Relaxed surfaces of LaY3N4 (Pmn21)

Miller indices refer to the conventional cell with roughly a = 8.1 Å, b = 7.0 Å, c = 5.2 Å. A slab's termination, or an adsorbate's site, needn't be the most stable one. Unless it was free, the lattice is the bulk crystal's, which may come from another functional.

A (001) slab (6 La, 24 N and 18 Y atoms), relaxed in r2SCAN with the first 16 atoms held:
48
Lattice="7.0736 0 0 0 8.1411 0 0 0 28.4809" pbc="T T F"
Y 5.809 0 12.899
Y 2.385 2.038 12.899
La 5.934 4.071 12.917
Y 2.385 6.103 12.899
N 1.132 0 12.964
N 4.663 1.968 13.042
N 1.326 4.071 13.041
N 4.663 6.173 13.042
Y 4.689 2.033 15.439
Y 1.265 4.071 15.439
Y 4.689 6.108 15.439
La 1.14 0 15.456
N 5.942 4.071 15.504
N 5.747 0 15.581
N 2.411 2.102 15.582
N 2.411 6.039 15.582
La 5.922 4.071 7.786
N 1.138 0 7.985
Y 5.834 0 8.002
Y 2.377 2.023 7.988
Y 2.377 6.118 7.988
N 4.668 1.972 8.066
N 1.31 4.071 8.051
N 4.668 6.169 8.066
N 5.938 4.071 10.254
La 1.147 0 10.44
N 5.757 0 10.382
N 2.409 2.107 10.377
Y 4.703 2.06 10.383
Y 1.23 4.071 10.375
N 2.409 6.034 10.377
Y 4.703 6.082 10.383
Y 5.834 0 18.029
Y 2.376 2.023 18.023
N 4.672 1.977 18.038
N 1.305 4.071 18.032
La 5.928 4.071 17.997
Y 2.376 6.119 18.023
N 4.672 6.164 18.038
N 1.136 0 18.086
N 5.77 0 20.375
Y 4.696 2.044 20.429
N 2.402 2.092 20.364
Y 1.242 4.071 20.418
N 5.936 4.071 20.443
N 2.402 6.049 20.364
Y 4.696 6.097 20.429
La 1.152 0 20.617

A (010) slab (4 La, 16 N and 12 Y atoms), relaxed in r2SCAN:
32
Lattice="5.079 0 0 0 8.1411 0 0 0 27.5239" pbc="T T F"
La 0.039 0 7.767
N 2.748 0 8.058
N 2.804 4.071 8.107
Y 5.078 4.071 8.057
Y 2.6 2.022 9.084
N 0.147 2.051 9.05
N 0.147 6.09 9.05
Y 2.6 6.12 9.084
Y 0.033 2.011 11.378
N 2.728 1.961 11.38
Y 0.033 6.13 11.378
N 2.728 6.18 11.38
N 0.179 0 12.446
Y 2.578 0 12.518
N 0.101 4.071 12.585
La 2.595 4.071 12.604
La 0.055 0 14.92
N 2.641 0 14.939
Y 0.038 4.071 15.006
N 2.719 4.071 15.078
N 0.188 2.11 16.143
Y 2.573 2.059 16.146
N 0.188 6.032 16.143
Y 2.573 6.082 16.146
Y 0.061 2.049 18.44
Y 0.061 6.092 18.44
N 2.686 2.02 18.474
N 2.686 6.121 18.474
N 0.264 0 19.417
Y 2.539 0 19.467
N 0.209 4.071 19.466
La 2.578 4.071 19.757

A (120) slab (8 La, 32 N and 24 Y atoms), relaxed in r2SCAN:
64
Lattice="5.079 0 0 0 17.7524 0 0 0 27.9174" pbc="T T F"
Y 0.031 1.489 7.932
N 2.752 1.545 8.01
Y 2.579 3.718 8.105
N 0.203 3.637 8.198
Y 0.057 8.448 8.662
N 2.716 8.523 8.708
La 2.627 10.824 8.806
N 0.129 10.591 9.097
La 0.078 15.333 9.226
N 2.684 15.444 9.487
N 0.143 17.733 9.627
Y 2.609 17.723 9.67
N 2.703 4.738 10.096
Y 0.053 4.689 10.166
N 0.158 6.998 10.345
Y 2.597 7.027 10.409
N 2.689 11.706 11.05
Y 0.069 11.695 11.076
N 0.141 14.04 11.21
Y 2.612 14.045 11.249
Y 0.043 0.896 11.768
N 2.723 0.85 11.789
N 0.104 3.267 12.1
La 2.603 3.272 12.088
La 0.065 7.936 12.628
N 2.642 7.902 12.634
Y 2.587 10.281 12.879
N 0.183 10.368 12.929
Y 0.046 14.968 13.342
N 2.719 15.001 13.327
N 0.174 17.239 13.559
Y 2.586 17.261 13.618
Y 0.047 4.225 14.3
N 2.713 4.246 14.358
N 0.18 6.485 14.591
Y 2.586 6.518 14.576
N 2.723 11.117 14.988
Y 0.048 11.204 15.038
N 0.103 13.583 15.283
La 2.604 13.55 15.289
La 0.064 0.462 15.829
N 2.644 0.467 15.818
Y 2.582 2.837 16.149
N 0.183 2.883 16.129
Y 0.072 7.441 16.668
N 2.68 7.446 16.707
Y 2.608 9.791 16.841
N 0.149 9.78 16.868
Y 0.057 14.458 17.508
N 2.698 14.488 17.572
N 0.163 16.748 17.821
Y 2.592 16.797 17.752
Y 0.069 3.763 18.248
N 2.682 3.752 18.29
N 0.145 6.042 18.431
La 2.617 6.153 18.691
N 2.668 10.895 18.82
La 0.088 10.661 19.111
N 0.177 12.963 19.209
Y 2.597 13.038 19.256
N 2.742 0.097 19.719
Y 0.039 0.015 19.812
N 0.212 2.189 19.908
Y 2.57 2.244 19.986

A (110) slab (4 La, 16 N and 12 Y atoms), relaxed in r2SCAN:
32
Lattice="5.079 0 0 0 10.7849 0 0 0 25.3701" pbc="T T F"
La 2.62 2.274 7.791
N 0.134 2.134 8.144
N 2.7 0.063 8.343
Y 0.064 10.75 8.319
N 0.239 6.11 9.237
Y 2.558 6.134 9.175
Y 0.067 3.879 9.644
N 2.688 3.921 9.625
N 0.151 9.915 10.37
Y 2.599 9.963 10.423
Y 0.057 7.653 10.843
N 2.693 7.669 10.782
Y 2.585 3.09 11.806
N 0.182 3.171 11.825
N 2.643 0.74 12.225
La 0.065 0.765 12.221
La 2.605 6.947 13.149
N 0.104 6.972 13.145
N 2.722 4.541 13.546
Y 0.046 4.622 13.564
Y 2.597 0.06 14.527
N 0.154 0.043 14.589
Y 0.06 8.534 14.947
N 2.69 8.582 15
N 0.149 3.792 15.745
Y 2.607 3.833 15.726
N 2.778 1.602 16.133
Y 0.019 1.578 16.195
N 0.16 7.65 17.027
Y 2.603 7.747 17.051
N 2.674 5.578 17.226
La 0.08 5.439 17.579
